Relaxed structures: F-43m TmNiSb(110) on Fm-3m Rb2O(100)

5 cells of TmNiSb(110) on 6 of Rb2O(100), with [1-11] along [01-3]; the film is strained by +2.1% and −3.8% in the plane and +1.3% along its normal. The learned potential PET-MAD placed the film on the substrate, for up to three pairs of terminations. DFT then relaxed up to 6 Å on each side of the interface, with the rest of the substrate held and the rest of the film rigid, and the same atoms of each slab alone.

The interface (50 Ni, 36 O, 72 Rb, 50 Sb and 50 Tm atoms), relaxed in r2SCAN+rVV10:
258
Lattice="4.7417 9.4834 0 -9.4834 9.4834 0 0 0 57.6" pbc="T T F"
Rb -2.354 4.761 7.222
Rb -7.096 9.502 7.222
Rb -2.354 9.502 7.222
Rb 2.387 9.502 7.222
Rb -7.096 14.244 7.222
Rb -2.354 14.244 7.222
O -2.378 2.385 8.699
O -7.12 7.127 8.699
O -2.378 7.127 8.699
O 2.364 7.127 8.699
O -7.12 11.868 8.699
O -2.378 11.868 8.699
Rb -0.005 2.374 10.075
Rb -4.747 7.116 10.075
Rb -0.005 7.116 10.075
Rb -4.747 11.857 10.075
Rb -0.005 11.857 10.075
Rb -4.747 16.599 10.075
Rb -2.375 4.746 10.529
Rb 2.367 4.746 10.529
Rb -7.116 9.488 10.529
Rb -2.375 9.488 10.529
Rb 2.367 9.488 10.529
Rb -2.375 14.229 10.529
O -0.006 4.745 12.066
O -4.748 9.486 12.066
O -0.006 9.486 12.066
O 4.735 9.486 12.066
O -4.748 14.228 12.066
O -0.006 14.228 12.066
Rb 0 2.371 13.713
Rb -2.371 4.742 13.713
Rb 2.371 4.742 13.713
Rb -4.742 7.113 13.713
Rb 0 7.113 13.713
Rb -7.113 9.483 13.713
Rb -2.371 9.483 13.713
Rb 2.371 9.483 13.713
Rb -4.742 11.854 13.713
Rb 0 11.854 13.713
Rb -2.371 14.225 13.713
Rb -4.742 16.596 13.713
O -2.371 2.371 15.389
O -7.113 7.113 15.389
O -2.371 7.113 15.389
O 2.371 7.113 15.389
O -7.113 11.854 15.389
O -2.371 11.854 15.389
Rb 0 2.371 17.066
Rb -2.371 4.742 17.066
Rb 2.371 4.742 17.066
Rb -4.742 7.113 17.066
Rb 0 7.113 17.066
Rb -7.113 9.483 17.066
Rb -2.371 9.483 17.066
Rb 2.371 9.483 17.066
Rb -4.742 11.854 17.066
Rb 0 11.854 17.066
Rb -2.371 14.225 17.066
Rb -4.742 16.596 17.066
O 0 0 18.742
O -4.742 4.742 18.742
O 0 4.742 18.742
O -4.742 9.483 18.742
O 0 9.483 18.742
O -4.742 14.225 18.742
Rb 0 2.371 20.419
Rb -2.371 4.742 20.419
Rb 2.371 4.742 20.419
Rb -4.742 7.113 20.419
Rb 0 7.113 20.419
Rb -7.113 9.483 20.419
Rb -2.371 9.483 20.419
Rb 2.371 9.483 20.419
Rb -4.742 11.854 20.419
Rb 0 11.854 20.419
Rb -2.371 14.225 20.419
Rb -4.742 16.596 20.419
O -2.374 7.149 21.959
O 2.357 11.844 22.05
O -2.358 16.571 21.972
O 2.386 7.109 22.08
O -7.116 11.884 22.075
O -2.396 11.854 22.154
Rb -2.407 4.821 23.581
Rb -4.687 7.211 23.596
Rb -0.038 7.166 23.609
Rb -7.109 9.436 23.627
Rb -4.677 16.543 23.74
Rb 2.443 9.501 23.847
Rb -4.834 11.894 23.768
Rb -2.298 14.263 23.777
Rb -0.019 2.451 23.933
Rb 0.015 11.813 23.913
Rb 2.281 4.846 24.234
Rb -2.43 9.547 24.156
O -4.642 4.927 25.16
O 0.079 9.338 25.203
O -9.256 9.51 25.167
O -0.389 4.927 25.341
O -4.667 14.243 25.271
O -4.962 9.365 25.378
Rb -2.742 3.949 26.755
Rb -5.237 6.88 26.808
Rb -7.037 10.542 26.787
Rb -0.325 7.201 26.914
Rb -3.276 12.709 26.9
Rb 3.905 8.075 26.991
Sb -2.193 6.021 29.941
Sb -1.222 13.606 29.922
Tm -0.731 3.169 30.026
Sb 1.621 7.896 29.976
Tm -3.608 8.888 30.017
Sb -8.812 9.786 29.965
Tm 0.194 10.741 29.977
Sb -5.036 11.697 29.962
Tm -6.449 14.531 30.012
Tm -2.671 16.435 30.1
Ni -4.778 6.473 30.229
Ni -0.982 8.357 30.24
Ni 2.818 10.25 30.219
Ni -3.834 14.042 30.245
Ni -7.616 12.133 30.252
Tm -4.072 5.044 32.233
Tm -0.281 6.939 32.24
Tm 3.515 8.839 32.248
Sb -1.693 9.794 32.238
Sb 2.094 11.68 32.227
Ni -0.477 12.093 32.235
Tm -3.114 12.634 32.236
Sb 1.15 4.097 32.253
Ni -1.431 4.503 32.252
Ni 2.358 6.404 32.255
Sb -5.483 7.899 32.256
Ni -8.073 8.302 32.281
Ni -4.272 10.203 32.261
Tm -6.916 10.73 32.256
Sb -4.559 15.468 32.266
Tm -0.754 3.142 34.466
Sb -2.161 5.968 34.47
Ni -4.769 6.448 34.481
Sb 1.632 7.864 34.473
Ni -0.977 8.346 34.483
Tm -3.589 8.836 34.472
Sb -8.801 9.762 34.48
Ni 2.812 10.242 34.486
Tm 0.2 10.734 34.463
Sb -5.002 11.66 34.474
Ni -7.619 12.139 34.49
Sb -1.21 13.554 34.469
Ni -3.823 14.033 34.486
Tm -6.443 14.522 34.478
Tm -2.644 16.417 34.475
Sb 1.157 4.073 36.693
Ni -1.451 4.546 36.692
Tm -4.073 5.049 36.693
Ni 2.343 6.443 36.692
Tm -0.28 6.946 36.693
Sb -5.482 7.867 36.693
Ni -8.089 8.34 36.692
Tm 3.513 8.843 36.693
Sb -1.688 9.764 36.693
Ni -4.296 10.236 36.692
Tm -6.918 10.739 36.693
Sb 2.105 11.66 36.693
Ni -0.502 12.133 36.692
Tm -3.125 12.636 36.693
Sb -4.533 15.454 36.693
Tm -0.754 3.153 38.925
Sb -2.163 5.97 38.924
Ni -4.77 6.443 38.924
Sb 1.631 7.867 38.924
Ni -0.976 8.34 38.924
Tm -3.599 8.843 38.925
Sb -8.801 9.764 38.924
Ni 2.817 10.236 38.924
Tm 0.194 10.739 38.925
Sb -5.008 11.66 38.924
Ni -7.615 12.133 38.924
Sb -1.214 13.557 38.924
Ni -3.821 14.03 38.924
Tm -6.444 14.533 38.925
Tm -2.651 16.429 38.925
Sb 1.157 4.073 41.156
Ni -1.451 4.546 41.155
Tm -4.073 5.049 41.156
Ni 2.343 6.443 41.155
Tm -0.28 6.946 41.156
Sb -5.482 7.867 41.156
Ni -8.089 8.34 41.155
Tm 3.513 8.843 41.156
Sb -1.688 9.764 41.156
Ni -4.296 10.236 41.155
Tm -6.918 10.739 41.156
Sb 2.105 11.66 41.156
Ni -0.502 12.133 41.155
Tm -3.125 12.636 41.156
Sb -4.533 15.454 41.156
Tm -0.754 3.153 43.388
Sb -2.163 5.97 43.387
Ni -4.77 6.443 43.387
Sb 1.631 7.867 43.387
Ni -0.976 8.34 43.387
Tm -3.599 8.843 43.388
Sb -8.801 9.764 43.387
Ni 2.817 10.236 43.387
Tm 0.194 10.739 43.388
Sb -5.008 11.66 43.387
Ni -7.615 12.133 43.387
Sb -1.214 13.557 43.387
Ni -3.821 14.03 43.387
Tm -6.444 14.533 43.388
Tm -2.651 16.429 43.388
Sb 1.157 4.073 45.619
Ni -1.451 4.546 45.619
Tm -4.073 5.049 45.619
Ni 2.343 6.443 45.619
Tm -0.28 6.946 45.619
Sb -5.482 7.867 45.619
Ni -8.089 8.34 45.619
Tm 3.513 8.843 45.619
Sb -1.688 9.764 45.619
Ni -4.296 10.236 45.619
Tm -6.918 10.739 45.619
Sb 2.105 11.66 45.619
Ni -0.502 12.133 45.619
Tm -3.125 12.636 45.619
Sb -4.533 15.454 45.619
Tm -0.754 3.153 47.888
Sb -2.175 5.992 47.911
Ni -4.759 6.42 47.897
Sb 1.618 7.889 47.911
Ni -0.965 8.317 47.897
Tm -3.599 8.843 47.888
Sb -8.813 9.786 47.911
Ni 2.828 10.213 47.897
Tm 0.194 10.74 47.888
Sb -5.02 11.682 47.911
Ni -7.604 12.11 47.897
Sb -1.227 13.579 47.911
Ni -3.81 14.007 47.897
Tm -6.444 14.533 47.888
Tm -2.651 16.43 47.888
Ni -1.446 4.527 49.961
Ni 2.348 6.424 49.961
Ni -8.084 8.32 49.961
Ni -4.291 10.217 49.961
Ni -0.497 12.114 49.961
Tm -4.106 5.106 50.207
Tm -0.312 7.002 50.207
Tm 3.481 8.899 50.207
Tm -6.95 10.796 50.207
Tm -3.157 12.692 50.207
Sb 1.117 4.146 50.258
Sb -5.521 7.939 50.258
Sb -1.728 9.836 50.258
Sb 2.065 11.732 50.258
Sb -4.573 15.526 50.258

The strained slab of F-43m TmNiSb(110) alone (50 Ni, 50 Sb and 50 Tm atoms), relaxed in r2SCAN+rVV10:
150
Lattice="4.7417 9.4834 0 -9.4834 9.4834 0 0 0 33.6" pbc="T T F"
Sb -2.181 6.003 6.699
Sb 1.613 7.899 6.699
Sb -8.819 9.796 6.699
Sb -5.026 11.693 6.699
Sb -1.232 13.589 6.699
Tm -0.758 3.159 6.799
Tm -3.603 8.849 6.8
Tm 0.19 10.746 6.8
Tm -6.449 14.539 6.8
Tm -2.655 16.436 6.8
Ni -4.77 6.44 7.015
Ni -0.977 8.337 7.015
Ni 2.817 10.234 7.015
Ni -7.615 12.13 7.015
Ni -3.822 14.027 7.015
Sb 1.147 4.09 9.013
Ni -1.427 4.496 9.023
Tm -4.069 5.037 9.006
Ni 2.367 6.392 9.023
Tm -0.276 6.933 9.006
Sb -5.491 7.883 9.013
Ni -8.065 8.289 9.023
Tm 3.518 8.83 9.006
Sb -1.697 9.78 9.014
Ni -4.272 10.186 9.023
Tm -6.914 10.727 9.006
Sb 2.096 11.677 9.013
Ni -0.478 12.082 9.023
Tm -3.121 12.623 9.006
Sb -4.543 15.47 9.013
Tm -0.748 3.137 11.24
Sb -2.159 5.961 11.245
Sb 1.634 7.858 11.245
Tm -3.593 8.828 11.24
Sb -8.798 9.755 11.245
Tm 0.2 10.724 11.24
Sb -5.004 11.651 11.245
Sb -1.211 13.548 11.245
Tm -6.438 14.518 11.24
Tm -2.645 16.414 11.24
Ni -4.772 6.443 11.257
Ni -0.979 8.34 11.257
Ni 2.815 10.237 11.257
Ni -7.617 12.133 11.257
Ni -3.824 14.03 11.257
Sb 1.159 4.065 13.469
Ni -1.448 4.538 13.468
Tm -4.071 5.041 13.469
Ni 2.345 6.435 13.468
Tm -0.278 6.938 13.469
Sb -5.479 7.859 13.469
Ni -8.087 8.332 13.468
Tm 3.516 8.835 13.469
Sb -1.686 9.755 13.469
Ni -4.293 10.228 13.468
Tm -6.916 10.731 13.469
Sb 2.107 11.652 13.469
Ni -0.5 12.125 13.468
Tm -3.123 12.628 13.469
Sb -4.531 15.445 13.469
Tm -0.752 3.144 15.701
Sb -2.16 5.962 15.7
Ni -4.768 6.435 15.7
Sb 1.633 7.859 15.7
Ni -0.974 8.332 15.7
Tm -3.597 8.835 15.701
Sb -8.799 9.755 15.7
Ni 2.819 10.228 15.7
Tm 0.197 10.731 15.701
Sb -5.005 11.652 15.7
Ni -7.612 12.125 15.7
Sb -1.212 13.549 15.7
Ni -3.819 14.022 15.7
Tm -6.442 14.525 15.701
Tm -2.648 16.421 15.701
Sb 1.159 4.065 17.932
Ni -1.448 4.538 17.931
Tm -4.071 5.041 17.932
Ni 2.345 6.435 17.931
Tm -0.278 6.938 17.932
Sb -5.479 7.859 17.932
Ni -8.087 8.332 17.931
Tm 3.516 8.835 17.932
Sb -1.686 9.755 17.932
Ni -4.293 10.228 17.931
Tm -6.916 10.731 17.932
Sb 2.107 11.652 17.932
Ni -0.5 12.125 17.931
Tm -3.123 12.628 17.932
Sb -4.531 15.445 17.932
Tm -0.752 3.144 20.164
Sb -2.16 5.962 20.163
Ni -4.768 6.435 20.163
Sb 1.633 7.859 20.163
Ni -0.974 8.332 20.163
Tm -3.597 8.835 20.164
Sb -8.799 9.755 20.163
Ni 2.819 10.228 20.163
Tm 0.197 10.731 20.164
Sb -5.005 11.652 20.163
Ni -7.612 12.125 20.163
Sb -1.212 13.549 20.163
Ni -3.819 14.022 20.163
Tm -6.442 14.525 20.164
Tm -2.648 16.421 20.164
Sb 1.159 4.065 22.395
Ni -1.448 4.538 22.395
Tm -4.071 5.041 22.396
Ni 2.345 6.435 22.395
Tm -0.278 6.938 22.396
Sb -5.479 7.859 22.395
Ni -8.087 8.332 22.395
Tm 3.516 8.835 22.396
Sb -1.686 9.755 22.395
Ni -4.293 10.228 22.395
Tm -6.916 10.731 22.396
Sb 2.107 11.652 22.395
Ni -0.5 12.125 22.395
Tm -3.123 12.628 22.396
Sb -4.531 15.445 22.395
Tm -0.752 3.145 24.664
Sb -2.173 5.984 24.687
Ni -4.756 6.412 24.673
Sb 1.621 7.881 24.687
Ni -0.963 8.309 24.673
Tm -3.597 8.835 24.664
Sb -8.811 9.777 24.687
Ni 2.83 10.205 24.673
Tm 0.197 10.732 24.664
Sb -5.018 11.674 24.687
Ni -7.601 12.102 24.673
Sb -1.224 13.571 24.687
Ni -3.808 13.999 24.673
Tm -6.442 14.525 24.664
Tm -2.648 16.422 24.664
Ni -1.443 4.519 26.738
Ni 2.35 6.415 26.738
Ni -8.082 8.312 26.738
Ni -4.288 10.209 26.738
Ni -0.495 12.105 26.738
Sb 1.119 4.137 27.035
Tm -4.103 5.097 26.983
Tm -0.31 6.994 26.983
Sb -5.519 7.931 27.035
Tm 3.484 8.891 26.983
Sb -1.726 9.827 27.035
Tm -6.948 10.787 26.983
Sb 2.068 11.724 27.035
Tm -3.155 12.684 26.983
Sb -4.571 15.517 27.035
